Relaxed structures from a DFT study of these cases:
- a layer of atomic H on the Pt(111) surface; 14.8 H atoms/nm²
- subsurface interstitial H under the Pt(111) surface
- inward diffusion of H at the Pt(111) surface
- outward diffusion of H at the Pt(111) surface
- the transition state for diffusion of H into the Pt(111) surface

They can include metastable forms, forms that only their symmetry keeps from distorting, and reference structures, such as a clean host or a free molecule. Many lattices were held, and may come from another functional. Learned potentials proposed many of the starting structures, and made any amorphous part.

A slab (7 H and 42 Pt atoms), relaxed in rev-vdW-DF2 with the first 14 atoms held:
49
Lattice="7.3901 0 0 -3.695 6.4 0 0 0 24.9" pbc="T T F"
Pt 4.223 0.61 5.5
Pt -0.528 1.524 5.5
Pt 2.111 2.438 5.5
Pt 4.751 3.352 5.5
Pt 0 4.267 5.5
Pt 2.639 5.181 5.5
Pt -2.112 6.095 5.5
Pt 5.807 0.305 7.781
Pt 1.056 1.219 7.781
Pt 3.695 2.133 7.781
Pt -1.056 3.048 7.781
Pt 1.584 3.962 7.781
Pt 4.223 4.876 7.781
Pt -0.528 5.79 7.781
Pt 0.001 0 10.057
Pt 2.64 0.914 10.056
Pt 5.279 1.828 10.056
Pt 0.528 2.742 10.056
Pt 3.168 3.657 10.056
Pt -1.582 4.571 10.056
Pt 1.057 5.485 10.056
Pt 4.225 0.609 12.334
Pt -0.526 1.523 12.334
Pt 2.113 2.437 12.333
Pt 4.752 3.352 12.333
Pt 0.001 4.266 12.333
Pt 2.641 5.18 12.334
Pt -2.109 6.094 12.334
Pt 5.808 0.304 14.631
Pt 1.058 1.217 14.631
Pt 3.697 2.133 14.63
Pt -1.053 3.046 14.63
Pt 1.585 3.961 14.631
Pt 4.225 4.875 14.631
Pt -0.526 5.789 14.631
Pt 2.64 0.913 16.993
Pt 5.279 1.827 16.994
Pt 0.528 2.742 16.993
Pt 3.168 3.656 16.993
Pt -1.583 4.57 16.993
Pt 1.057 5.485 16.994
Pt -3.695 6.399 16.994
H 4.226 0.607 17.925
H -0.525 1.521 17.924
H 2.113 2.433 17.923
H 4.752 3.349 17.924
H 0.002 4.264 17.924
H 2.642 5.177 17.925
H -2.108 6.092 17.924

A slab (7 H and 42 Pt atoms), relaxed in rev-vdW-DF2 with the first 14 atoms held:
49
Lattice="7.3901 0 0 -3.695 6.4 0 0 0 24.9" pbc="T T F"
Pt 4.223 0.61 5.5
Pt -0.528 1.524 5.5
Pt 2.111 2.438 5.5
Pt 4.751 3.352 5.5
Pt 0 4.267 5.5
Pt 2.639 5.181 5.5
Pt -2.112 6.095 5.5
Pt 5.807 0.305 7.781
Pt 1.056 1.219 7.781
Pt 3.695 2.133 7.781
Pt -1.056 3.048 7.781
Pt 1.584 3.962 7.781
Pt 4.223 4.876 7.781
Pt -0.528 5.79 7.781
Pt -0.001 0.001 10.056
Pt 2.639 0.912 10.053
Pt 5.279 1.825 10.055
Pt 0.53 2.744 10.06
Pt 3.165 3.661 10.052
Pt -1.581 4.57 10.055
Pt 1.057 5.486 10.069
Pt 4.221 0.605 12.34
Pt -0.534 1.516 12.34
Pt 2.105 2.439 12.333
Pt 4.751 3.355 12.317
Pt -0.002 4.264 12.347
Pt 2.638 5.179 12.35
Pt -2.112 6.1 12.332
Pt 1.038 1.215 14.647
Pt 3.684 2.13 14.604
Pt -1.067 3.04 14.622
Pt 4.214 4.878 14.624
Pt -0.532 5.784 14.641
Pt 5.791 0.291 14.656
Pt 1.565 3.949 14.656
Pt 7.328 0.001 17.036
Pt 2.615 0.901 16.966
Pt 5.281 1.824 16.957
Pt 0.464 2.748 17.041
Pt 3.136 3.667 16.951
Pt -1.593 4.555 16.95
Pt 1.052 5.441 17.05
H 4.196 0.641 17.868
H 2.141 2.438 17.87
H 4.71 3.345 17.88
H -2.109 6.05 17.871
H 7.026 0.044 18.572
H 0.095 2.762 18.565
H 1.119 5.131 18.584

A slab (7 H and 42 Pt atoms), relaxed in rev-vdW-DF2 with the first 14 atoms held:
49
Lattice="7.3901 0 0 -3.695 6.4 0 0 0 24.9" pbc="T T F"
Pt 4.223 0.61 5.5
Pt -0.528 1.524 5.5
Pt 2.111 2.438 5.5
Pt 4.751 3.352 5.5
Pt 0 4.267 5.5
Pt 2.639 5.181 5.5
Pt -2.112 6.095 5.5
Pt 5.807 0.305 7.781
Pt 1.056 1.219 7.781
Pt 3.695 2.133 7.781
Pt -1.056 3.048 7.781
Pt 1.584 3.962 7.781
Pt 4.223 4.876 7.781
Pt -0.528 5.79 7.781
Pt 2.635 0.913 10.051
Pt 5.28 1.829 10.053
Pt 0.527 2.747 10.051
Pt 3.17 3.656 10.051
Pt -1.584 4.572 10.058
Pt 1.053 5.487 10.053
Pt 3.694 6.398 10.052
Pt 4.216 0.608 12.325
Pt -0.529 1.53 12.324
Pt 2.109 2.439 12.32
Pt 4.752 3.353 12.337
Pt -0.004 4.271 12.337
Pt 2.642 5.178 12.324
Pt -2.114 6.093 12.337
Pt 5.806 0.306 14.596
Pt 1.051 1.231 14.618
Pt 3.687 2.126 14.618
Pt -1.059 3.06 14.649
Pt 1.594 3.961 14.618
Pt 4.234 4.873 14.648
Pt -0.538 5.784 14.65
Pt 7.364 0.025 16.948
Pt 5.272 1.793 16.949
Pt 1.091 5.497 16.947
Pt 2.642 0.903 16.982
Pt 0.517 2.747 16.983
Pt 3.179 3.666 16.983
Pt -1.582 4.572 17.129
H 2.112 2.439 17.921
H -0.449 3.614 18.131
H 4.412 4.072 18.13
H -1.323 6.033 18.13
H 7.308 0.136 18.51
H 5.203 1.685 18.511
H 1.221 5.486 18.508

A slab (7 H and 42 Pt atoms), relaxed in rev-vdW-DF2 with the first 14 atoms held:
49
Lattice="7.3901 0 0 -3.695 6.4 0 0 0 24.9" pbc="T T F"
Pt 4.223 0.61 5.5
Pt -0.528 1.524 5.5
Pt 2.111 2.438 5.5
Pt 4.751 3.352 5.5
Pt 0 4.267 5.5
Pt 2.639 5.181 5.5
Pt -2.112 6.095 5.5
Pt 5.807 0.305 7.781
Pt 1.056 1.219 7.781
Pt 3.695 2.133 7.781
Pt -1.056 3.048 7.781
Pt 1.584 3.962 7.781
Pt 4.223 4.876 7.781
Pt -0.528 5.79 7.781
Pt 5.278 1.826 10.05
Pt 3.167 3.659 10.046
Pt 0.001 0.002 10.06
Pt 2.634 0.915 10.053
Pt 0.526 2.742 10.057
Pt -1.584 4.573 10.052
Pt 1.054 5.487 10.055
Pt 4.22 0.611 12.322
Pt -0.531 1.52 12.34
Pt 2.103 2.433 12.327
Pt 4.747 3.354 12.315
Pt -0.006 4.264 12.325
Pt 2.635 5.177 12.326
Pt -2.118 6.098 12.341
Pt 5.799 0.299 14.626
Pt 3.685 2.124 14.601
Pt -1.062 3.041 14.62
Pt 1.572 3.951 14.61
Pt 4.212 4.871 14.624
Pt -0.542 5.786 14.613
Pt 1.03 1.199 14.669
Pt 3.149 3.659 16.934
Pt 1.055 5.473 16.939
Pt 2.635 0.91 16.976
Pt 5.271 1.821 16.976
Pt 0.526 2.749 16.992
Pt -1.6 4.564 16.977
Pt 3.643 6.348 17.088
H 4.207 0.579 17.897
H -0.518 1.58 17.912
H 2.108 2.464 17.906
H 4.719 3.339 17.891
H 0.02 4.275 17.909
H -2.061 6.12 17.909
H 3.188 5.82 18.501

A slab (7 H and 42 Pt atoms), relaxed in rev-vdW-DF2 with the first 14 atoms held:
49
Lattice="7.3901 0 0 -3.695 6.4 0 0 0 24.9" pbc="T T F"
Pt 4.223 0.61 5.5
Pt -0.528 1.524 5.5
Pt 2.111 2.438 5.5
Pt 4.751 3.352 5.5
Pt 0 4.267 5.5
Pt 2.639 5.181 5.5
Pt -2.112 6.095 5.5
Pt 5.807 0.305 7.781
Pt 1.056 1.219 7.781
Pt 3.695 2.133 7.781
Pt -1.056 3.048 7.781
Pt 1.584 3.962 7.781
Pt 4.223 4.876 7.781
Pt -0.528 5.79 7.781
Pt 2.639 0.914 10.045
Pt 5.278 1.829 10.054
Pt 0.527 2.741 10.054
Pt 3.168 3.656 10.054
Pt -1.581 4.57 10.054
Pt 1.056 5.485 10.054
Pt -3.694 6.399 10.054
Pt 4.222 0.608 12.323
Pt -0.534 1.524 12.333
Pt 2.114 2.435 12.323
Pt 4.757 3.356 12.334
Pt 0.003 4.258 12.333
Pt 2.64 5.179 12.325
Pt -2.11 6.095 12.323
Pt 5.811 0.303 14.626
Pt 1.052 1.232 14.611
Pt 3.712 2.125 14.611
Pt 1.582 3.96 14.627
Pt 4.224 4.869 14.627
Pt -0.539 5.777 14.61
Pt -1.053 3.045 14.661
Pt 2.638 0.911 16.915
Pt 5.281 1.792 17.045
Pt 0.554 2.756 17.047
Pt 3.146 3.652 16.954
Pt -1.613 4.58 17.045
Pt 1.064 5.499 16.952
Pt 3.706 6.377 16.956
H -0.425 1.531 17.937
H 4.709 3.252 17.935
H -0.063 4.346 17.935
H 4.906 0.368 18.103
H 1.973 3.152 18.106
H -2.66 5.615 18.106
H 2.638 0.911 18.482

A slab (7 H and 42 Pt atoms), relaxed in rev-vdW-DF2 with the first 14 atoms held:
49
Lattice="7.3901 0 0 -3.695 6.4 0 0 0 24.9" pbc="T T F"
Pt 4.223 0.61 5.5
Pt -0.528 1.524 5.5
Pt 2.111 2.438 5.5
Pt 4.751 3.352 5.5
Pt 0 4.267 5.5
Pt 2.639 5.181 5.5
Pt -2.112 6.095 5.5
Pt 5.807 0.305 7.781
Pt 1.056 1.219 7.781
Pt 3.695 2.133 7.781
Pt -1.056 3.048 7.781
Pt 1.584 3.962 7.781
Pt 4.223 4.876 7.781
Pt -0.528 5.79 7.781
Pt 5.278 1.83 10.05
Pt 0.53 2.74 10.049
Pt -1.579 4.574 10.05
Pt 2.641 0.915 10.054
Pt 3.168 3.657 10.056
Pt 1.059 5.488 10.056
Pt -3.692 6.399 10.056
Pt 4.226 0.611 12.332
Pt -0.534 1.525 12.322
Pt 2.115 2.436 12.332
Pt 4.761 3.361 12.323
Pt 0.009 4.257 12.322
Pt 2.644 5.181 12.329
Pt -2.105 6.095 12.332
Pt 5.811 0.298 14.63
Pt 1.025 1.236 14.623
Pt 3.735 2.155 14.625
Pt 1.595 3.962 14.631
Pt 4.225 4.879 14.631
Pt -0.519 5.748 14.624
Pt -1.049 3.046 14.651
H 2.646 0.914 15.497
Pt 5.284 1.809 17.025
Pt 0.548 2.75 17.027
Pt 3.168 3.676 16.976
Pt -1.593 4.579 17.026
Pt 1.083 5.477 16.976
Pt 3.685 6.383 16.974
Pt 2.644 0.913 17.344
H -0.525 1.483 17.926
H 4.723 3.372 17.925
H 0.04 4.283 17.927
H 4.333 0.552 18.024
H 2.113 2.556 18.025
H -2.208 6.031 18.024

A slab (7 H and 42 Pt atoms), relaxed in rev-vdW-DF2 with the first 14 atoms held:
49
Lattice="7.3901 0 0 -3.695 6.4 0 0 0 24.9" pbc="T T F"
Pt 4.223 0.61 5.5
Pt -0.528 1.524 5.5
Pt 2.111 2.438 5.5
Pt 4.751 3.352 5.5
Pt 0 4.267 5.5
Pt 2.639 5.181 5.5
Pt -2.112 6.095 5.5
Pt 5.807 0.305 7.781
Pt 1.056 1.219 7.781
Pt 3.695 2.133 7.781
Pt -1.056 3.048 7.781
Pt 1.584 3.962 7.781
Pt 4.223 4.876 7.781
Pt -0.528 5.79 7.781
Pt 2.639 0.916 10.049
Pt 5.281 1.834 10.054
Pt 0.531 2.738 10.055
Pt 3.165 3.655 10.063
Pt -1.585 4.57 10.05
Pt 1.055 5.486 10.052
Pt 3.688 6.399 10.051
Pt 4.23 0.617 12.314
Pt -0.531 1.522 12.339
Pt 2.112 2.434 12.341
Pt 4.755 3.354 12.342
Pt 0.005 4.252 12.317
Pt 2.636 5.178 12.338
Pt -2.126 6.096 12.307
Pt -0.534 5.785 14.532
Pt 5.81 0.294 14.642
Pt 1.067 1.224 14.636
Pt 3.709 2.122 14.638
Pt 1.587 3.957 14.645
Pt 4.229 4.87 14.635
Pt -1.052 3.042 14.657
H -0.454 5.76 16.292
Pt 5.304 1.799 17.023
Pt 0.549 2.74 17.022
Pt 3.184 3.666 16.976
Pt 3.703 6.37 16.964
Pt 2.648 0.943 17.106
Pt -1.607 4.53 17.131
Pt 1.163 5.45 17.117
H -0.497 1.468 17.929
H 4.302 0.595 17.997
H 2.136 2.512 17.978
H 4.699 3.319 17.987
H 0.069 4.228 18.001
H -2.179 6.089 17.984

A slab (7 H and 42 Pt atoms), relaxed in rev-vdW-DF2 with the first 14 atoms held:
49
Lattice="7.3901 0 0 -3.695 6.4 0 0 0 24.9" pbc="T T F"
Pt 4.223 0.61 5.5
Pt -0.528 1.524 5.5
Pt 2.111 2.438 5.5
Pt 4.751 3.352 5.5
Pt 0 4.267 5.5
Pt 2.639 5.181 5.5
Pt -2.112 6.095 5.5
Pt 5.807 0.305 7.781
Pt 1.056 1.219 7.781
Pt 3.695 2.133 7.781
Pt -1.056 3.048 7.781
Pt 1.584 3.962 7.781
Pt 4.223 4.876 7.781
Pt -0.528 5.79 7.781
Pt 2.638 0.916 10.05
Pt 7.387 0.003 10.052
Pt 5.278 1.832 10.05
Pt 0.525 2.744 10.051
Pt 3.17 3.659 10.053
Pt -1.583 4.571 10.051
Pt 1.055 5.484 10.053
Pt 4.236 0.61 12.314
Pt -0.534 1.529 12.332
Pt 2.105 2.454 12.315
Pt 4.754 3.358 12.333
Pt 0 4.264 12.333
Pt 2.639 5.183 12.331
Pt -2.122 6.086 12.314
H 2.64 0.92 14.026
Pt 5.8 0.299 14.639
Pt 1.595 3.965 14.641
Pt 4.219 4.889 14.639
Pt 0.992 1.244 14.662
Pt 3.747 2.181 14.662
Pt -1.054 3.051 14.657
Pt -0.516 5.729 14.661
Pt 2.641 0.917 17.03
Pt 5.29 1.815 17.042
Pt 0.539 2.761 17.044
Pt 3.161 3.693 16.999
Pt -1.599 4.574 17.042
Pt 1.09 5.479 16.998
Pt 3.673 6.378 16.997
H 4.236 0.575 17.946
H 2.139 2.469 17.947
H -2.149 6.104 17.945
H -0.52 1.492 17.952
H 4.72 3.367 17.952
H 0.03 4.291 17.952

A slab (7 H and 42 Pt atoms), relaxed in rev-vdW-DF2 with the first 14 atoms held:
49
Lattice="7.3901 0 0 -3.695 6.4 0 0 0 24.9" pbc="T T F"
Pt 4.223 0.61 5.5
Pt -0.528 1.524 5.5
Pt 2.111 2.438 5.5
Pt 4.751 3.352 5.5
Pt 0 4.267 5.5
Pt 2.639 5.181 5.5
Pt -2.112 6.095 5.5
Pt 5.807 0.305 7.781
Pt 1.056 1.219 7.781
Pt 3.695 2.133 7.781
Pt -1.056 3.048 7.781
Pt 1.584 3.962 7.781
Pt 4.223 4.876 7.781
Pt -0.528 5.79 7.781
Pt 5.28 1.824 10.049
Pt 3.157 3.654 10.047
Pt -1.576 4.576 10.046
Pt 2.637 0.917 10.057
Pt 0.526 2.742 10.058
Pt 1.056 5.484 10.055
Pt -3.692 6.393 10.056
Pt 4.213 0.589 12.326
Pt -0.511 1.51 12.328
Pt 2.111 2.435 12.346
Pt 4.743 3.38 12.288
Pt 0.004 4.256 12.344
Pt 2.635 5.181 12.335
Pt -2.106 6.095 12.342
H 5.131 2.298 13.704
Pt 1.594 3.965 14.649
Pt 4.231 4.877 14.645
Pt -0.537 5.787 14.649
Pt 5.811 0.278 14.655
Pt 1.055 1.211 14.652
Pt 3.647 2.11 14.692
Pt -0.997 3.067 14.711
Pt 3.164 3.691 17.003
Pt 1.082 5.476 16.991
Pt 3.675 6.38 16.99
Pt 2.635 0.909 17.051
Pt 5.284 1.815 17.055
Pt 0.546 2.75 17.063
Pt -1.596 4.576 17.055
H 4.246 0.567 17.955
H -0.519 1.478 17.955
H 2.143 2.479 17.968
H 4.718 3.362 17.958
H 0.033 4.294 17.959
H -2.161 6.092 17.966

A slab (7 H and 42 Pt atoms), relaxed in rev-vdW-DF2 with the first 14 atoms held:
49
Lattice="7.3901 0 0 -3.695 6.4 0 0 0 24.9" pbc="T T F"
Pt 4.223 0.61 5.5
Pt -0.528 1.524 5.5
Pt 2.111 2.438 5.5
Pt 4.751 3.352 5.5
Pt 0 4.267 5.5
Pt 2.639 5.181 5.5
Pt -2.112 6.095 5.5
Pt 5.807 0.305 7.781
Pt 1.056 1.219 7.781
Pt 3.695 2.133 7.781
Pt -1.056 3.048 7.781
Pt 1.584 3.962 7.781
Pt 4.223 4.876 7.781
Pt -0.528 5.79 7.781
Pt 1.063 5.495 10.048
Pt -3.687 6.392 10.048
Pt 2.64 0.911 10.058
Pt 5.276 1.833 10.053
Pt 0.532 2.742 10.052
Pt 3.166 3.654 10.059
Pt -1.585 4.569 10.053
Pt 4.221 0.617 12.346
Pt -0.543 1.479 12.312
Pt 2.134 2.428 12.336
Pt 0.009 4.309 12.311
Pt 2.643 5.17 12.336
Pt -2.112 6.093 12.345
Pt 4.756 3.357 12.351
H 0.013 2.84 13.392
Pt 4.214 4.882 14.649
Pt 5.791 0.303 14.651
Pt 1.065 1.205 14.668
Pt 3.687 2.12 14.655
Pt -1.104 3.052 14.747
Pt 1.596 3.968 14.664
Pt -0.541 5.789 14.654
Pt 2.629 0.911 17.036
Pt 3.154 3.682 16.99
Pt 1.071 5.475 16.991
Pt 3.658 6.378 16.989
Pt 5.266 1.808 17.077
Pt 0.529 2.748 17.062
Pt -1.609 4.579 17.072
H 4.224 0.562 17.97
H -0.528 1.481 17.962
H 2.128 2.47 17.956
H 4.697 3.366 17.969
H 0.024 4.293 17.961
H -2.172 6.099 17.963

A slab (7 H and 42 Pt atoms), relaxed in rev-vdW-DF2 with the first 14 atoms held:
49
Lattice="7.3901 0 0 -3.695 6.4 0 0 0 24.9" pbc="T T F"
Pt 4.223 0.61 5.5
Pt -0.528 1.524 5.5
Pt 2.111 2.438 5.5
Pt 4.751 3.352 5.5
Pt 0 4.267 5.5
Pt 2.639 5.181 5.5
Pt -2.112 6.095 5.5
Pt 5.807 0.305 7.781
Pt 1.056 1.219 7.781
Pt 3.695 2.133 7.781
Pt -1.056 3.048 7.781
Pt 1.584 3.962 7.781
Pt 4.223 4.876 7.781
Pt -0.528 5.79 7.781
Pt 1.057 5.485 10.049
Pt 0.002 0.004 10.057
Pt 2.64 0.92 10.05
Pt 5.28 1.83 10.055
Pt 0.525 2.745 10.056
Pt 3.168 3.658 10.059
Pt -1.586 4.575 10.053
Pt 4.222 0.609 12.318
Pt -0.533 1.531 12.336
Pt 2.108 2.446 12.335
Pt 4.749 3.36 12.338
Pt -0.008 4.271 12.325
Pt 2.637 5.187 12.331
Pt -2.111 6.107 12.324
Pt 5.804 0.323 14.631
Pt 1.046 1.248 14.635
Pt 3.705 2.094 14.623
Pt 1.536 3.988 14.631
Pt 4.239 4.921 14.63
Pt -0.547 5.802 14.636
Pt -1.067 3.057 14.65
H 3.183 3.63 15.51
Pt 7.352 0.016 16.981
Pt 2.615 0.957 17.011
Pt 5.257 1.853 17.033
Pt 0.518 2.795 17.03
Pt -1.617 4.605 17.025
Pt 1.07 5.518 16.976
Pt 3.13 3.75 17.305
H 4.226 0.611 17.933
H -0.544 1.529 17.929
H 0.002 4.332 17.93
H -2.166 6.138 17.928
H 2.078 2.43 18.024
H 4.771 3.368 18.025

A slab (7 H and 42 Pt atoms), relaxed in rev-vdW-DF2 with the first 14 atoms held:
49
Lattice="7.3901 0 0 -3.695 6.4 0 0 0 24.9" pbc="T T F"
Pt 4.223 0.61 5.5
Pt -0.528 1.524 5.5
Pt 2.111 2.438 5.5
Pt 4.751 3.352 5.5
Pt 0 4.267 5.5
Pt 2.639 5.181 5.5
Pt -2.112 6.095 5.5
Pt 5.807 0.305 7.781
Pt 1.056 1.219 7.781
Pt 3.695 2.133 7.781
Pt -1.056 3.048 7.781
Pt 1.584 3.962 7.781
Pt 4.223 4.876 7.781
Pt -0.528 5.79 7.781
Pt 2.642 0.915 10.042
Pt -0.002 0.003 10.053
Pt 5.283 1.83 10.066
Pt 0.526 2.744 10.058
Pt 3.168 3.656 10.055
Pt -1.584 4.567 10.055
Pt 1.057 5.484 10.052
Pt 4.229 0.609 12.318
Pt 2.116 2.44 12.323
Pt 4.757 3.358 12.345
Pt 0.006 4.255 12.337
Pt 2.636 5.18 12.334
Pt -2.113 6.095 12.304
Pt -0.529 1.525 12.352
Pt 1.043 1.236 14.599
Pt 3.724 2.145 14.61
Pt 4.211 4.872 14.622
Pt -0.527 5.78 14.566
Pt 5.805 0.316 14.651
Pt -1.04 3.036 14.688
Pt 1.575 3.952 14.662
Pt 2.622 0.921 16.805
Pt -1.611 4.607 16.928
Pt 3.123 3.655 17.012
Pt 1.054 5.53 16.957
Pt 3.677 6.383 16.972
Pt 5.264 1.844 17.136
Pt 0.508 2.778 17.25
H 1.134 1.201 17.87
H -0.134 4.604 17.958
H -2.758 5.359 18.045
H 4.896 0.39 18.133
H 4.18 2.802 18.127
H -0.872 2.251 18.248
H 1.955 3.363 18.207

A slab (7 H and 42 Pt atoms), relaxed in rev-vdW-DF2 with the first 14 atoms held:
49
Lattice="7.3901 0 0 -3.695 6.4 0 0 0 24.9" pbc="T T F"
Pt 4.223 0.61 5.5
Pt -0.528 1.524 5.5
Pt 2.111 2.438 5.5
Pt 4.751 3.352 5.5
Pt 0 4.267 5.5
Pt 2.639 5.181 5.5
Pt -2.112 6.095 5.5
Pt 5.807 0.305 7.781
Pt 1.056 1.219 7.781
Pt 3.695 2.133 7.781
Pt -1.056 3.048 7.781
Pt 1.584 3.962 7.781
Pt 4.223 4.876 7.781
Pt -0.528 5.79 7.781
Pt 5.267 1.833 10.038
Pt 0.539 2.756 10.038
Pt -3.686 6.387 10.04
Pt 2.638 0.914 10.063
Pt 3.169 3.657 10.063
Pt -1.578 4.571 10.065
Pt 1.056 5.492 10.066
Pt -0.526 1.529 12.238
Pt 4.222 0.617 12.347
Pt 2.118 2.441 12.344
Pt 4.756 3.362 12.346
Pt 2.641 5.183 12.339
Pt -2.106 6.095 12.349
Pt 0.008 4.271 12.351
H -0.523 1.547 14.052
Pt 5.754 0.254 14.682
Pt 1.143 1.219 14.689
Pt 3.72 2.143 14.653
Pt -1.078 3.139 14.708
Pt 1.587 3.952 14.652
Pt 4.213 4.896 14.652
Pt -0.532 5.799 14.667
Pt 3.166 3.693 16.984
Pt 1.085 5.474 17.024
Pt 3.678 6.389 17.005
Pt 2.658 0.922 17.064
Pt 5.291 1.825 17.053
Pt 0.541 2.757 17.056
Pt -1.596 4.594 17.083
H 4.251 0.582 17.974
H -0.514 1.493 17.966
H 2.144 2.482 17.957
H 4.718 3.371 17.959
H 0.042 4.293 17.979
H -2.157 6.103 17.979

A slab (7 H and 42 Pt atoms), relaxed in rev-vdW-DF2 with the first 14 atoms held:
49
Lattice="7.3901 0 0 -3.695 6.4 0 0 0 24.9" pbc="T T F"
Pt 4.223 0.61 5.5
Pt -0.528 1.524 5.5
Pt 2.111 2.438 5.5
Pt 4.751 3.352 5.5
Pt 0 4.267 5.5
Pt 2.639 5.181 5.5
Pt -2.112 6.095 5.5
Pt 5.807 0.305 7.781
Pt 1.056 1.219 7.781
Pt 3.695 2.133 7.781
Pt -1.056 3.048 7.781
Pt 1.584 3.962 7.781
Pt 4.223 4.876 7.781
Pt -0.528 5.79 7.781
Pt 0.002 0 10.054
Pt 2.638 0.914 10.052
Pt 5.278 1.829 10.053
Pt 0.527 2.743 10.053
Pt 3.166 3.656 10.051
Pt -1.582 4.571 10.053
Pt 1.055 5.489 10.054
Pt 4.217 0.614 12.328
Pt -0.531 1.524 12.331
Pt 2.111 2.442 12.325
Pt 4.748 3.353 12.327
Pt 0.005 4.267 12.328
Pt 2.642 5.179 12.323
Pt -2.11 6.089 12.328
Pt 5.762 0.264 14.626
Pt 1.114 1.211 14.626
Pt 3.699 2.135 14.638
Pt -1.074 3.103 14.639
Pt 1.584 3.954 14.637
Pt 4.214 4.875 14.638
Pt -0.537 5.789 14.639
H -0.527 1.525 15.299
Pt 2.637 0.909 17.027
Pt 3.156 3.681 16.972
Pt -1.6 4.572 17.04
Pt 1.077 5.471 16.989
Pt 3.666 6.363 17.039
Pt 5.267 1.816 17.094
Pt 0.538 2.755 17.097
H 4.232 0.561 17.962
H -0.524 1.477 17.991
H 2.138 2.462 17.956
H 4.712 3.367 17.956
H 0.022 4.295 17.966
H -2.161 6.092 17.96
